Relaxed point defects in AlAgMg2Te4 (I-42m)

Each is one defect in a periodic cell, named by the atoms that it adds and removes. Nearby atoms may have rearranged, and its site needn't be the most stable one. Unless it was free, the lattice is the bulk crystal's, which may come from another functional.

Mg in place of one Te atom (Ag6Al6Mg13Te23, charge -3, atomic moments summing to 0.3 μB), loosely relaxed in r2SCAN+rVV10:
48
Lattice="3.2007 -9.6021 -6.2074 3.2007 9.6021 -6.2074 9.6021 -3.2007 6.2074" pbc="T T T"
Mg 6.855 0.377 -9.641
Mg 6.349 -3.14 -9.254
Te 8.289 -1.598 -7.884
Te 4.767 1.93 -7.847
Te 4.76 -4.769 -7.652
Ag 6.493 0.105 -6.581
Al 3.687 -9.16 -6.282
Al 9.421 -3.329 -6.091
Ag 6.289 6.461 -6.146
Ag 5.289 -7.637 -5.019
Te 7.76 -5.098 -4.883
Te 4.851 -1.585 -4.894
Te 14.591 -4.653 -4.806
Te 8.062 1.701 -4.759
Te 11.126 -1.703 -4.744
Te 4.66 4.739 -4.638
Mg 6.631 -9.108 -3.308
Mg 3.671 -6.352 -3.313
Mg 6.43 -3.284 -3.256
Mg 12.917 -3.121 -3.18
Mg 3.273 -0.045 -3.18
Mg 9.649 0.026 -3.174
Mg 9.48 -6.374 -3.143
Mg 6.356 3.158 -3.07
Mg 9.549 6.405 -3.093
Te 11.269 -11.307 -1.575
Te 11.301 -4.815 -1.618
Te 1.558 -1.548 -1.638
Te 7.937 -1.536 -1.615
Te 4.791 1.521 -1.469
Te 11.218 1.585 -1.491
Te 7.872 4.876 -1.484
Te 4.917 -4.737 -1.394
Te 8.109 -7.905 -1.261
Al 12.837 -6.345 -0.101
Ag 9.61 -3.19 -0.05
Al 6.368 -0.034 -0.09
Al 6.442 -6.345 0.013
Al 12.723 0.001 0.034
Ag 9.559 3.252 0.055
Ag 9.843 -9.674 0.163
Te 11.445 -7.839 1.536
Te 7.953 -4.838 1.537
Te 4.892 -1.509 1.494
Te 7.853 1.525 1.468
Te 11.197 -1.523 1.562
Mg 9.628 -6.438 3.074
Mg 9.534 0.074 3.138

Mg in place of one Ag atom (Ag5Al6Mg13Te24, charge +1), relaxed in r2SCAN+rVV10:
48
Lattice="3.2007 -9.6021 -6.2074 3.2007 9.6021 -6.2074 9.6021 -3.2007 6.2074" pbc="T T T"
Mg 6.372 -3.218 -9.341
Te 4.731 -4.732 -7.71
Te 8.073 -1.677 -7.712
Te 4.724 1.671 -7.712
Ag 6.403 -6.407 -6.205
Al 9.613 -3.213 -6.174
Mg 6.401 -0.001 -6.211
Al 3.182 3.208 -6.174
Te 4.723 -8.081 -4.713
Te 8.072 -4.73 -4.708
Te 14.478 -4.723 -4.717
Te 4.731 -1.672 -4.707
Te 11.129 -1.656 -4.712
Te 8.073 1.674 -4.708
Te 4.734 4.726 -4.709
Mg 6.423 -9.581 -3.134
Mg 3.221 -6.389 -3.136
Mg 9.604 -6.409 -3.107
Mg 6.425 -3.218 -3.08
Mg 12.777 -3.229 -3.134
Mg 3.179 0.019 -3.077
Mg 9.615 -0.021 -3.071
Mg 6.379 3.215 -3.071
Te 11.281 -11.281 -1.502
Te 7.929 -7.932 -1.497
Te 4.867 -4.879 -1.502
Te 11.27 -4.876 -1.498
Te 1.521 -1.529 -1.501
Te 7.919 -1.522 -1.49
Te 4.878 1.517 -1.494
Te 11.291 1.52 -1.497
Te 7.919 4.892 -1.495
Ag 9.622 -9.598 -0.003
Al 6.416 -6.389 -0.033
Al 12.793 -6.417 -0.036
Ag 3.199 -3.194 -0.001
Ag 9.584 -3.21 0.008
Al 6.399 0 0.013
Ag 9.598 3.199 0
Te 11.287 -7.912 1.498
Te 7.906 -4.888 1.506
Te 4.874 -1.532 1.498
Te 11.268 -1.536 1.498
Te 7.926 1.528 1.498
Mg 9.601 -6.397 3.099
Mg 6.401 -3.192 3.106
Mg 9.592 -0.001 3.1
Al 9.601 -3.201 6.197

Al in place of one Te atom (Ag6Al7Mg12Te23, charge +3), loosely relaxed in r2SCAN+rVV10:
48
Lattice="3.2007 -9.6021 -6.2074 3.2007 9.6021 -6.2074 9.6021 -3.2007 6.2074" pbc="T T T"
Mg 6.448 -3.062 -9.398
Mg 10.165 -0.443 -8.654
Mg 6.013 3.576 -8.733
Te 4.631 -4.769 -7.855
Te 8.018 -1.681 -7.575
Te 4.611 1.628 -7.46
Ag 6.842 -5.988 -6.662
Ag 12.568 -0.054 -6.234
Ag 6.331 6.26 -6.229
Al 3.196 -3.301 -6.115
Al 9.566 -3.19 -6.084
Ag 6.456 0.087 -6.086
Al 3.146 3.191 -5.953
Al 9.577 3.152 -6.047
Te 4.885 -1.85 -4.77
Te 14.797 -4.323 -4.726
Te 8.081 -4.742 -4.602
Te 11.062 -1.666 -4.572
Te 4.74 4.709 -4.566
Te 8.084 1.655 -4.529
Mg 9.42 6.287 -3.254
Mg 3.209 -0.425 -3.23
Mg 12.706 2.914 -3.165
Mg 12.853 -3.161 -3.098
Mg 9.701 -6.341 -3.025
Mg 6.466 -3.203 -2.962
Mg 6.416 3.211 -2.977
Mg 9.578 -0.019 -2.897
Te 10.976 -11.271 -1.659
Te 1.46 -1.787 -1.626
Te 4.771 1.338 -1.584
Te 7.942 -7.77 -1.459
Te 4.963 -4.899 -1.398
Te 11.391 -4.861 -1.398
Al 1.872 1.91 -1.366
Te 7.895 4.912 -1.388
Te 7.921 -1.543 -1.287
Te 11.243 1.486 -1.27
Ag 9.64 -3.269 0.149
Al 6.356 -0.002 0.14
Ag 9.886 3.554 0.058
Te 7.883 1.76 1.323
Te 11.286 -8.162 1.444
Te 4.692 -1.517 1.456
Te 7.943 -4.952 1.589
Te 11.227 -1.563 1.885
Mg 9.189 0.073 2.97
Al 9.677 -3.064 5.716

Al in place of one Te atom (Ag6Al7Mg12Te23, charge -1), loosely relaxed in r2SCAN+rVV10:
48
Lattice="3.2007 -9.6021 -6.2074 3.2007 9.6021 -6.2074 9.6021 -3.2007 6.2074" pbc="T T T"
Mg 6.285 3.334 -9.235
Mg 6.333 -3.242 -9.119
Te 8.201 -1.483 -7.989
Te 4.657 1.718 -7.651
Te 4.792 -4.984 -7.42
Al 9.577 -3.048 -6.353
Ag 6.465 -0.046 -6.338
Al 3.271 -9.587 -6.16
Al 3.205 -3.268 -6.179
Ag 6.273 6.416 -6.166
Ag 6.668 -7.05 -5.587
Al 4.366 -7.762 -4.794
Te 8.088 -4.644 -4.839
Te 4.752 -1.663 -4.767
Te 8.069 1.683 -4.759
Te 14.493 -4.8 -4.673
Te 11.133 -1.651 -4.749
Te 4.631 4.733 -4.637
Mg 6.636 -9.047 -3.612
Mg 9.581 -6.309 -3.164
Mg 12.858 -3.175 -3.159
Mg 6.392 -3.223 -3.146
Mg 3.193 -0.051 -3.11
Mg 9.609 0.017 -3.148
Mg 6.402 3.208 -3.145
Mg 12.681 3.239 -3.101
Mg 9.525 6.42 -3.144
Te 11.373 -4.917 -1.556
Te 1.479 -1.568 -1.562
Te 8.004 -1.589 -1.552
Te 4.957 1.456 -1.552
Te 11.212 -11.367 -1.531
Te 7.972 -7.845 -1.49
Te 11.214 1.526 -1.47
Te 7.892 4.889 -1.514
Te 4.844 -4.778 -1.445
Al 6.47 -0.082 -0.055
Ag 9.635 -9.613 -0.05
Al 6.378 -6.358 -0.037
Ag 9.686 -3.273 -0.026
Al 12.723 -0.006 0.058
Ag 9.538 3.215 0.053
Te 4.863 -1.515 1.43
Te 11.144 -7.833 1.505
Te 7.877 -4.826 1.47
Te 7.894 1.492 1.527
Te 11.219 -1.534 1.564
Mg 9.551 -0.008 3.209

Al in place of one Te atom (Ag6Al7Mg12Te23, charge -3), relaxed in r2SCAN+rVV10:
48
Lattice="3.2007 -9.6021 -6.2074 3.2007 9.6021 -6.2074 9.6021 -3.2007 6.2074" pbc="T T T"
Mg 6.435 3.062 -9.387
Mg 6.347 -3.081 -9.294
Te 4.743 -4.683 -7.714
Te 8.162 -1.667 -7.727
Te 4.675 1.716 -7.636
Ag 6.445 -0.01 -6.266
Al 9.64 -3.171 -6.18
Ag 6.329 6.445 -6.229
Ag 6.487 -6.514 -6.129
Al 3.426 -9.385 -5.937
Al 4.804 -7.739 -4.814
Te 14.452 -4.71 -4.762
Te 8.132 -4.723 -4.72
Te 4.73 -1.659 -4.718
Te 11.211 -1.626 -4.725
Te 8.108 1.682 -4.72
Te 4.655 4.752 -4.669
Mg 6.129 -9.406 -3.35
Mg 6.403 3.214 -3.156
Mg 9.555 -6.454 -3.085
Mg 6.344 -3.3 -3.132
Mg 12.867 -3.195 -3.115
Mg 9.607 -0.036 -3.126
Mg 3.136 -0.067 -3.049
Te 4.94 1.485 -1.598
Te 11.244 -11.385 -1.543
Te 7.901 -7.989 -1.51
Te 4.819 -4.875 -1.451
Te 11.278 -4.875 -1.527
Te 7.911 -1.576 -1.543
Te 1.428 -1.543 -1.511
Te 11.247 1.506 -1.502
Te 7.912 4.882 -1.53
Ag 9.735 -9.574 -0.09
Al 6.423 -6.408 -0.066
Al 12.798 -6.407 -0.003
Ag 9.607 -3.219 0.006
Al 6.375 -0.047 -0.024
Ag 9.563 3.197 0.014
Al 12.732 -0.014 0.066
Te 11.26 -7.864 1.515
Te 7.883 -4.88 1.486
Te 4.827 -1.497 1.478
Te 7.899 1.49 1.49
Te 11.203 -1.52 1.581
Mg 6.351 -3.148 3.041
Mg 9.581 -6.384 3.083
Mg 9.519 -0.002 3.231

Al in place of one Te atom (Ag6Al7Mg12Te23, charge -2, atomic moments summing to 0.3 μB), relaxed in r2SCAN+rVV10:
48
Lattice="3.2007 -9.6021 -6.2074 3.2007 9.6021 -6.2074 9.6021 -3.2007 6.2074" pbc="T T T"
Mg 6.351 3.266 -9.261
Mg 6.315 -3.147 -9.198
Te 8.206 -1.537 -7.91
Te 4.653 1.728 -7.652
Te 4.791 -4.817 -7.551
Al 9.576 -3.101 -6.299
Ag 6.464 -0.022 -6.337
Ag 6.298 6.43 -6.165
Al 3.336 -9.529 -6.108
Ag 6.724 -7.121 -5.579
Te 8.074 -4.69 -4.826
Te 4.743 -1.644 -4.767
Te 11.151 -1.644 -4.755
Al 4.469 -7.796 -4.748
Te 14.459 -4.761 -4.735
Te 8.084 1.689 -4.749
Te 4.628 4.748 -4.649
Mg 6.412 -9.166 -3.495
Mg 9.55 -6.357 -3.154
Mg 6.373 -3.247 -3.165
Mg 12.854 -3.174 -3.156
Mg 6.403 3.223 -3.158
Mg 3.177 -0.05 -3.099
Mg 9.605 -0.005 -3.146
Mg 12.721 3.224 -3.119
Te 11.313 -4.88 -1.561
Te 1.475 -1.568 -1.557
Te 7.97 -1.592 -1.553
Te 4.97 1.455 -1.586
Te 11.237 -11.369 -1.547
Te 7.957 -7.897 -1.488
Te 11.223 1.519 -1.488
Te 7.898 4.884 -1.52
Te 4.852 -4.792 -1.435
Ag 9.692 -9.6 -0.053
Al 6.407 -6.374 -0.045
Al 12.805 -6.423 -0.021
Ag 9.654 -3.244 -0.005
Al 6.433 -0.08 -0.046
Ag 9.536 3.196 0.04
Al 12.72 -0.006 0.061
Te 11.205 -7.83 1.501
Te 7.88 -4.839 1.488
Te 4.845 -1.499 1.463
Te 7.886 1.487 1.511
Te 11.206 -1.517 1.579
Mg 6.329 -3.163 3.066
Mg 9.554 0.032 3.232

Al in place of one Ag atom (Ag5Al7Mg12Te24, charge +2), relaxed in r2SCAN+rVV10:
48
Lattice="3.2007 -9.6021 -6.2074 3.2007 9.6021 -6.2074 9.6021 -3.2007 6.2074" pbc="T T T"
Mg 6.347 -3.195 -9.368
Te 4.759 -4.73 -7.724
Te 4.812 1.586 -7.656
Te 7.993 -1.583 -7.643
Ag 6.414 -6.401 -6.204
Al 6.402 0.005 -6.203
Al 9.614 -3.188 -6.112
Al 3.182 3.185 -6.129
Te 14.479 -4.731 -4.782
Te 4.82 -1.582 -4.766
Te 7.983 1.591 -4.755
Te 4.729 -8.084 -4.745
Te 8.068 -4.723 -4.691
Te 11.168 -1.631 -4.695
Te 4.736 4.739 -4.711
Mg 3.258 -6.399 -3.164
Mg 12.795 -3.279 -3.153
Mg 6.42 -9.54 -3.14
Mg 9.615 -6.411 -3.104
Mg 6.451 -3.209 -3.057
Mg 3.185 0.055 -3.067
Mg 9.587 6.421 -3.089
Mg 9.601 -0.071 -3.041
Mg 6.336 3.224 -3.05
Te 11.287 -11.272 -1.518
Te 7.947 -7.945 -1.484
Te 4.839 -4.863 -1.513
Te 11.258 -4.852 -1.481
Te 1.532 -1.538 -1.539
Te 4.881 1.514 -1.474
Te 11.328 1.47 -1.516
Te 7.871 4.928 -1.493
Te 7.91 -1.536 -1.441
Al 6.385 -6.408 -0.087
Al 12.825 -6.396 -0.091
Ag 9.593 3.183 -0.052
Ag 9.685 -9.576 0.016
Ag 3.187 -3.171 -0.002
Al 6.386 -0.001 0.046
Ag 9.516 -3.27 0.061
Te 11.352 -7.87 1.5
Te 7.825 -4.958 1.539
Te 11.249 -1.566 1.489
Te 4.847 -1.534 1.519
Te 7.935 1.543 1.487
Mg 9.607 -6.411 3.084
Mg 9.594 0.007 3.087
Al 9.616 -3.2 6.154

Al in place of one Ag atom (Ag5Al7Mg12Te24, charge +1, atomic moments summing to 0.4 μB), relaxed in r2SCAN+rVV10:
48
Lattice="3.2007 -9.6021 -6.2074 3.2007 9.6021 -6.2074 9.6021 -3.2007 6.2074" pbc="T T T"
Mg 6.405 -3.186 -9.297
Te 4.754 -4.725 -7.693
Te 4.642 1.783 -7.656
Te 8.187 -1.755 -7.649
Al 6.38 -0.021 -6.463
Ag 6.404 -6.407 -6.167
Al 9.72 -3.304 -6.164
Al 3.231 -3.182 -6.245
Te 4.822 -1.582 -4.763
Te 7.956 1.57 -4.808
Te 4.717 -8.092 -4.69
Te 8.106 -4.743 -4.689
Te 14.499 -4.719 -4.693
Te 11.16 -1.681 -4.688
Te 4.706 4.753 -4.706
Mg 6.426 -9.596 -3.117
Mg 3.205 -6.391 -3.125
Mg 9.61 -6.414 -3.069
Mg 6.453 -3.202 -3.095
Mg 12.819 -3.21 -3.093
Mg 9.575 -0.043 -3.108
Mg 3.198 0.053 -3.103
Mg 6.348 3.188 -3.109
Te 11.276 -11.29 -1.491
Te 7.93 -7.949 -1.476
Te 4.861 -4.862 -1.525
Te 11.285 -4.859 -1.482
Te 1.531 -1.515 -1.533
Te 7.922 -1.524 -1.469
Te 4.873 1.524 -1.475
Te 11.205 1.571 -1.538
Te 7.968 4.804 -1.53
Al 6.365 -6.422 -0.057
Ag 9.644 -9.598 0.028
Ag 3.18 -3.189 -0.011
Ag 9.568 -3.232 0.036
Al 0.009 -0.007 -0.011
Al 6.396 0 0.028
Al 12.682 0.104 0.037
Ag 9.599 3.196 0.047
Te 11.321 -7.875 1.501
Te 7.86 -4.929 1.491
Te 4.865 -1.543 1.498
Te 11.24 -1.513 1.506
Te 7.918 1.522 1.529
Mg 9.593 -6.391 3.09
Mg 6.402 -3.201 3.104
Mg 9.589 0.007 3.133

Al in place of one Mg atom (Ag16Al17Mg31Te64, charge +1), relaxed in r2SCAN+rVV10:
128
Lattice="0 -12.8028 -12.4148 -12.8028 0 -12.4148 12.8028 0 -12.4148" pbc="T T T"
Te -1.602 -11.05 -32.599
Al 3.184 -9.663 -31.032
Te -4.68 -11.117 -29.581
Te 1.656 -11.145 -29.526
Te -1.655 -8.051 -29.531
Mg -3.188 -12.798 -27.939
Mg 9.59 -12.801 -27.941
Mg -0.001 -9.596 -27.912
Mg 3.189 -6.397 -27.936
Te -7.924 -11.267 -26.322
Te -1.524 -11.277 -26.326
Te 4.883 -11.273 -26.328
Te -4.876 -7.923 -26.33
Te 1.524 -7.919 -26.324
Te -1.515 -4.868 -26.326
Al -6.396 -12.795 -24.827
Al 0.004 -12.794 -24.826
Al 6.401 -12.8 -24.827
Al 12.74 -12.78 -24.826
Ag -9.583 -9.592 -24.815
Ag -3.197 -9.596 -24.84
Ag 3.2 -9.601 -24.841
Ag 9.602 -9.599 -24.811
Al -0.002 -6.399 -24.826
Al 6.398 -6.401 -24.825
Te -4.872 -11.277 -23.332
Te 1.526 -11.273 -23.332
Te 7.92 -11.27 -23.318
Te -11.347 -11.196 -23.267
Te -7.911 -7.922 -23.318
Te -1.523 -7.923 -23.332
Te 4.873 -7.921 -23.332
Te -4.877 -4.873 -23.327
Te 1.529 -4.876 -23.339
Te -1.527 -1.526 -23.321
Mg -3.194 -12.797 -21.725
Mg 3.201 -12.794 -21.728
Mg -6.376 -9.596 -21.722
Mg 0.002 -9.598 -21.727
Mg 6.381 -9.6 -21.725
Mg -3.197 -6.401 -21.728
Mg 3.197 -6.399 -21.725
Mg 9.596 -6.384 -21.704
Mg -6.402 -3.201 -21.719
Mg 0.004 -3.22 -21.728
Mg 3.204 0 -21.703
Te -11.199 -8.147 -20.184
Te -8.073 -11.126 -20.128
Te -1.678 -11.118 -20.12
Te 4.723 -11.124 -20.114
Te -4.716 -8.073 -20.112
Te 1.679 -8.076 -20.121
Te 8.075 -8.067 -20.131
Te -8.093 -4.736 -20.115
Te -1.678 -4.724 -20.12
Te 4.721 -4.714 -20.128
Te -4.713 -1.663 -20.114
Te 1.681 -1.687 -20.133
Ag 0.011 -0.003 -18.66
Ag -0.002 -12.795 -18.636
Ag 6.397 -12.799 -18.626
Al -3.196 -9.6 -18.617
Al 3.203 -9.593 -18.624
Al 9.619 -9.532 -18.622
Ag -6.397 -6.401 -18.628
Ag 0.005 -6.4 -18.636
Ag 6.396 -6.383 -18.63
Al -3.195 -3.202 -18.621
Al 3.206 -3.201 -18.613
Te -8.122 -8.078 -17.161
Te -4.73 -11.116 -17.124
Te 1.681 -11.123 -17.13
Te -1.673 -8.071 -17.126
Te 4.736 -8.077 -17.129
Te -11.141 -4.729 -17.138
Te -4.718 -4.722 -17.118
Te 1.676 -4.722 -17.121
Te 8.08 -4.716 -17.125
Te -8.086 -1.677 -17.12
Te -1.664 -1.667 -17.138
Te 4.728 -1.672 -17.126
Mg 3.202 -12.79 -15.519
Mg -6.412 -9.591 -15.53
Mg 0.005 -9.599 -15.542
Mg 6.418 -9.602 -15.534
Mg -3.2 -6.41 -15.517
Mg 3.219 -6.393 -15.53
Mg 9.597 -6.381 -15.508
Mg -6.402 -3.198 -15.521
Mg -0.004 -3.209 -15.508
Mg 6.403 -3.195 -15.516
Mg 3.21 -0.011 -15.505
Te -1.54 -11.251 -13.919
Te -4.873 -7.93 -13.899
Te 1.548 -7.944 -13.919
Te -7.922 -4.883 -13.921
Te -1.515 -4.919 -13.877
Te 4.883 -4.876 -13.91
Te -11.286 -1.474 -13.876
Te -4.88 -1.511 -13.924
Te 1.516 -1.523 -13.911
Te 7.925 -1.516 -13.909
Al 0.066 -6.414 -12.414
Al 6.41 -6.394 -12.416
Ag -9.606 -3.203 -12.438
Ag -3.194 -3.19 -12.44
Ag 3.216 -3.183 -12.435
Ag 9.596 -3.205 -12.432
Te -4.863 -4.877 -10.926
Te 1.53 -4.862 -10.913
Te -7.942 -1.509 -10.926
Te -1.527 -1.515 -10.926
Te 4.884 -1.518 -10.909
Te -1.453 -7.991 -10.847
Al 0.001 -9.597 -9.311
Mg 3.202 -6.394 -9.338
Mg -6.403 -3.193 -9.318
Mg -0.002 -3.171 -9.314
Mg 9.597 -0.002 -9.332
Te -1.68 -4.703 -7.718
Te -4.721 -1.675 -7.712
Te 1.68 -1.669 -7.705
Ag -0.013 -6.391 -6.25
Al -3.204 -3.186 -6.199
Al 3.194 -3.197 -6.207
Ag -6.389 -0.004 -6.212
Te -1.673 -1.668 -4.705
Mg 0.007 -3.184 -3.093

One Ag vacancy (Ag15Al16Mg32Te64, charge -1), relaxed in r2SCAN+rVV10:
127
Lattice="0 -12.8028 -12.4148 -12.8028 0 -12.4148 12.8028 0 -12.4148" pbc="T T T"
Al 0.001 -12.801 -37.204
Mg -3.156 -12.747 -34.071
Mg -0.052 -9.644 -34.07
Te -1.594 -11.206 -32.406
Ag 6.38 -12.801 -31.052
Al -3.168 -9.631 -31.079
Al 3.17 -9.628 -30.997
Te 1.597 -11.202 -29.675
Te -4.713 -11.118 -29.539
Te -1.684 -8.082 -29.541
Mg 3.154 -12.749 -28.009
Mg 0.05 -9.645 -28.009
Mg -6.391 -9.611 -27.941
Mg -3.193 -6.407 -27.94
Mg 3.203 -6.406 -27.933
Te -1.519 -11.283 -26.364
Te -7.925 -11.277 -26.323
Te 4.874 -11.291 -26.346
Te -4.88 -7.921 -26.329
Te 1.509 -7.928 -26.346
Te -1.524 -4.875 -26.324
Ag -3.186 -9.616 -24.864
Ag 3.198 -9.604 -24.861
Al 6.4 -12.795 -24.829
Ag -9.614 -9.615 -24.82
Al 0.005 -6.401 -24.829
Al 6.4 -6.401 -24.828
Ag -3.187 -3.186 -24.819
Ag 3.199 -3.199 -24.826
Te -11.28 -11.278 -23.296
Te -4.875 -11.275 -23.338
Te 1.52 -11.281 -23.346
Te 7.93 -11.287 -23.318
Te -7.925 -7.923 -23.331
Te -1.526 -7.928 -23.338
Te 4.872 -7.929 -23.339
Te -4.877 -4.875 -23.33
Te 1.513 -4.871 -23.318
Te -1.522 -1.52 -23.297
Mg 3.201 -12.796 -21.735
Mg -6.41 -9.61 -21.722
Mg 0.004 -9.602 -21.735
Mg 6.406 -9.597 -21.729
Mg -3.191 -6.392 -21.721
Mg 3.203 -6.395 -21.73
Mg 9.597 -6.404 -21.729
Mg 0.05 -3.157 -21.656
Mg 6.394 -3.204 -21.729
Mg 3.154 -0.053 -21.657
Te -8.092 -11.115 -20.125
Te -1.681 -11.121 -20.124
Te 4.727 -11.126 -20.121
Te -11.118 -8.084 -20.124
Te -4.721 -8.081 -20.126
Te 1.678 -8.078 -20.122
Te 8.08 -8.078 -20.121
Te -8.082 -4.717 -20.125
Te -1.686 -4.715 -20.12
Te 4.72 -4.721 -20.121
Te -4.71 -1.685 -20.122
Te 1.591 -1.594 -19.991
Al 3.167 -3.168 -18.665
Ag 0.001 -12.8 -18.633
Al -3.203 -9.599 -18.616
Al 3.204 -9.6 -18.624
Ag -6.403 -6.401 -18.629
Ag 0.001 -6.385 -18.634
Ag 6.401 -6.399 -18.635
Al -9.6 -3.199 -18.616
Al -3.172 -3.174 -18.577
Ag -6.378 0 -18.635
Te -1.599 -1.602 -17.252
Te -4.729 -11.128 -17.124
Te 1.679 -11.124 -17.121
Te -8.079 -8.075 -17.125
Te -1.676 -8.075 -17.123
Te 4.723 -8.078 -17.12
Te -11.128 -4.724 -17.123
Te -4.727 -4.727 -17.122
Te 1.683 -4.716 -17.125
Te 8.079 -4.72 -17.121
Te -8.075 -1.672 -17.123
Te 4.714 -1.681 -17.127
Mg -0.051 -3.158 -15.589
Mg -3.156 -0.052 -15.59
Mg -3.201 -12.797 -15.511
Mg -6.408 -9.597 -15.519
Mg -0.004 -9.602 -15.511
Mg -3.204 -6.396 -15.516
Mg 3.191 -6.392 -15.524
Mg -12.8 -3.197 -15.512
Mg -6.397 -3.204 -15.516
Mg 6.391 -3.187 -15.526
Mg -9.602 -0.003 -15.511
Te -1.517 -11.284 -13.899
Te -4.878 -7.926 -13.908
Te 1.524 -7.925 -13.908
Te -7.927 -4.877 -13.909
Te -1.511 -4.875 -13.928
Te 4.881 -4.878 -13.915
Te -11.286 -1.516 -13.9
Te -4.876 -1.51 -13.929
Te 1.519 -1.517 -13.949
Te 7.926 -1.523 -13.908
Ag -3.198 -9.601 -12.411
Al -0.005 -6.401 -12.411
Al 6.402 -6.399 -12.412
Ag -3.199 -3.198 -12.444
Ag 3.187 -3.185 -12.449
Al -6.402 -0.004 -12.412
Al 0 0.001 -12.448
Te -1.515 -7.929 -10.901
Te -4.875 -4.873 -10.924
Te 1.526 -4.872 -10.923
Te -7.932 -1.513 -10.903
Te -1.521 -1.52 -10.931
Te 4.874 -1.524 -10.923
Mg 3.193 -6.405 -9.307
Mg -0.004 -3.198 -9.319
Mg 6.411 -3.187 -9.306
Mg -3.201 -0.002 -9.32
Te -1.679 -4.721 -7.707
Te -4.726 -1.675 -7.709
Te 1.68 -1.677 -7.71
Ag 0 -6.416 -6.22
Al -3.203 -3.199 -6.209
Te -1.678 -1.674 -4.707

Mg in place of one Al atom (Ag16Al15Mg33Te64, charge -1), relaxed in r2SCAN+rVV10:
128
Lattice="0 -12.8028 -12.4148 -12.8028 0 -12.4148 12.8028 0 -12.4148" pbc="T T T"
Te -1.686 -11.124 -32.543
Al -3.197 -9.615 -31.042
Te -4.726 -11.124 -29.535
Te 1.68 -11.126 -29.542
Te -1.687 -8.085 -29.538
Mg -6.413 -9.614 -27.93
Mg -0.001 -9.601 -27.937
Mg 3.196 -6.393 -27.924
Te -7.931 -11.286 -26.339
Te -1.525 -11.285 -26.33
Te 4.884 -11.283 -26.32
Te -4.886 -7.924 -26.338
Te 1.513 -7.922 -26.32
Te -1.528 -4.881 -26.345
Ag 3.166 -3.217 -24.851
Mg 12.796 -12.8 -24.83
Ag -9.577 -9.601 -24.805
Ag -3.216 -9.609 -24.839
Ag 3.202 -9.599 -24.833
Al -0.013 -6.385 -24.826
Al 6.396 -6.404 -24.823
Te -4.895 -11.295 -23.336
Te 1.52 -11.282 -23.327
Te 7.931 -11.283 -23.316
Te -11.21 -11.216 -23.263
Te -7.911 -7.915 -23.332
Te -1.534 -7.931 -23.334
Te 4.877 -7.926 -23.317
Te -4.879 -4.877 -23.35
Te 1.509 -4.882 -23.311
Te -1.595 -1.591 -23.264
Mg -9.602 -12.769 -21.721
Mg -12.759 -9.611 -21.717
Mg -6.408 -9.607 -21.728
Mg -0.006 -9.6 -21.721
Mg 6.408 -9.612 -21.727
Mg -9.603 -6.414 -21.728
Mg -3.204 -6.388 -21.733
Mg 3.191 -6.399 -21.726
Mg 9.608 -6.413 -21.728
Mg -6.391 -3.204 -21.733
Mg -0.052 -3.198 -21.716
Mg 6.386 -3.199 -21.732
Mg -3.203 -0.049 -21.715
Te -8.059 -11.125 -20.096
Te -1.687 -11.124 -20.115
Te 4.72 -11.12 -20.12
Te -11.122 -8.061 -20.093
Te -4.726 -8.075 -20.137
Te 1.682 -8.085 -20.119
Te 8.08 -8.084 -20.117
Te -8.077 -4.728 -20.136
Te -1.686 -4.747 -20.088
Te 4.719 -4.728 -20.118
Te -4.747 -1.688 -20.088
Te 1.683 -1.691 -20.127
Ag 6.4 -12.789 -18.629
Al -9.592 -9.595 -18.619
Al -3.213 -9.591 -18.619
Al 3.191 -9.613 -18.612
Ag -6.402 -6.403 -18.626
Ag 0.016 -6.403 -18.628
Ag 6.398 -6.407 -18.631
Ag 12.78 -6.406 -18.633
Al -9.594 -3.215 -18.619
Al -3.215 -3.217 -18.61
Al 3.191 -3.2 -18.626
Al 9.601 -3.198 -18.617
Ag -0.001 -0.006 -18.644
Ag 6.398 -0.024 -18.634
Te -4.757 -11.121 -17.154
Te -11.128 -4.753 -17.152
Te 1.679 -11.124 -17.116
Te -8.078 -8.074 -17.104
Te -1.681 -8.056 -17.147
Te 4.722 -8.083 -17.125
Te -4.731 -4.734 -17.095
Te 1.682 -4.728 -17.118
Te 8.072 -4.729 -17.128
Te -8.057 -1.684 -17.149
Te -1.68 -1.685 -17.122
Te 4.718 -1.686 -17.123
Mg -3.209 -12.758 -15.534
Mg -6.393 -9.598 -15.508
Mg -0.039 -9.6 -15.525
Mg -3.203 -6.418 -15.504
Mg 3.192 -6.417 -15.512
Mg 9.601 -6.4 -15.521
Mg -12.77 -3.206 -15.532
Mg -6.421 -3.209 -15.506
Mg -0.002 -3.213 -15.517
Mg 6.404 -3.198 -15.52
Mg -9.605 -0.046 -15.529
Mg -3.211 -0.008 -15.519
Mg 3.206 0 -15.519
Te -1.592 -11.214 -13.992
Te -11.23 -1.587 -13.993
Te -4.888 -7.921 -13.892
Te 1.53 -7.939 -13.915
Te -7.927 -4.889 -13.893
Te -1.514 -4.896 -13.905
Te 4.882 -4.886 -13.924
Te -4.886 -1.531 -13.908
Te 1.522 -1.526 -13.914
Te 7.922 -1.521 -13.933
Ag -3.198 -9.603 -12.426
Al 0.007 -6.436 -12.408
Al 6.405 -6.4 -12.414
Ag -3.205 -3.217 -12.42
Ag 3.207 -3.208 -12.423
Ag 9.598 -3.198 -12.426
Al -6.434 -0.015 -12.416
Al -0.003 -0.006 -12.411
Al 6.425 -0.001 -12.411
Te -1.52 -7.936 -10.898
Te -4.884 -4.886 -10.902
Te 1.524 -4.885 -10.919
Te -7.944 -1.537 -10.912
Te -1.528 -1.531 -10.913
Te 4.882 -1.523 -10.919
Mg 0.001 -3.211 -9.308
Mg -3.21 -0.002 -9.309
Mg 3.205 -0.004 -9.306
Te -1.689 -4.723 -7.708
Te -4.727 -1.689 -7.714
Te 1.68 -1.685 -7.7
Ag -0.005 -0.005 -6.198
Te -1.693 -1.687 -4.705
